Relaxed structures: CsLaPbF6

The Cs and Pb atoms of CsLaPbF6 were arranged in different patterns on the sites that they share. All patterns used one cell of 18 atoms with 4 of these sites, and the atoms and the lattice relaxed.

CsLaPbF6 (P3), P3 order with 60% unlike pairs, relaxed in HSE06 (VASP):
{"group": "P3", "cell": {"a": 6.865, "c": 3.846}, "sites": [["Cs", "1a", 0, 0, 0.9919], ["F", "3d", 0.0606, 0.6705, 0.5227], ["F", "3d", 0.4447, 0.1024, 0.0385], ["La", "1c", "2/3", "1/3", 0.5364], ["Pb", "1b", "1/3", "2/3", 0.1303]]}

CsLaPbF6 (P3), P3 order with 60% unlike pairs, relaxed in PBEsol (Quantum ESPRESSO):
{"group": "P3", "cell": {"a": 6.758, "c": 3.805}, "sites": [["Cs", "1a", 0, 0, 0.9947], ["F", "3d", 0.0618, 0.3872, 0.4731], ["F", "3d", 0.4442, 0.3462, 0.962], ["La", "1c", "2/3", "1/3", 0.4633], ["Pb", "1b", "1/3", "2/3", 0.8945]]}

CsLaPbF6 (P3), P3 order with 60% unlike pairs, relaxed in r2SCAN (VASP):
{"group": "P3", "cell": {"a": 6.798, "c": 3.831}, "sites": [["Cs", "1a", 0, 0, 0.0101], ["F", "3d", 0.0973, 0.6511, 0.038], ["F", "3d", 0.3878, 0.0628, 0.5274], ["La", "1b", "1/3", "2/3", 0.5367], ["Pb", "1c", "2/3", "1/3", 0.0994]]}

CsLaPbF6 (P31c), P3 order with 100% unlike pairs, relaxed in PBEsol (Quantum ESPRESSO):
{"group": "P31c", "cell": {"a": 6.764, "c": 7.754}, "sites": [["Cs", "2b", "1/3", "2/3", 0.9442], ["F", "6c", 0.0334, 0.7884, 0.4955], ["F", "6c", 0.0617, 0.3922, 0.2417], ["La", "2a", 0, 0, 0.2404], ["Pb", "2b", "1/3", "2/3", 0.4328]]}

CsLaPbF6 (P31c), P3 order with 100% unlike pairs, relaxed in r2SCAN (VASP):
{"group": "P31c", "cell": {"a": 6.811, "c": 7.792}, "sites": [["Cs", "2b", "1/3", "2/3", 0.9413], ["F", "6c", 0.0347, 0.7899, 0.4961], ["F", "6c", 0.065, 0.3939, 0.2415], ["La", "2a", 0, 0, 0.2407], ["Pb", "2b", "1/3", "2/3", 0.434]]}

CsLaPbF6 (P321), P3 order with 40% unlike pairs, relaxed in PBEsol (Quantum ESPRESSO):
{"group": "P321", "cell": {"a": 6.773, "c": 7.657}, "sites": [["Cs", "2d", "1/3", "2/3", 0.5411], ["F", "3e", 0, 0.7576, 0], ["F", "3f", 0, 0.7816, 0.5], ["F", "6g", 0.0471, 0.3892, 0.2256], ["La", "2c", 0, 0, 0.2496], ["Pb", "2d", "1/3", "2/3", 0.0423]]}

CsLaPbF6 (P321), P3 order with 40% unlike pairs, relaxed in r2SCAN (VASP):
{"group": "P321", "cell": {"a": 6.82, "c": 7.696}, "sites": [["Cs", "2d", "1/3", "2/3", 0.5404], ["F", "3e", 0, 0.7577, 0], ["F", "3f", 0, 0.7829, 0.5], ["F", "6g", 0.048, 0.3902, 0.2237], ["La", "2c", 0, 0, 0.2492], ["Pb", "2d", "1/3", "2/3", 0.0394]]}
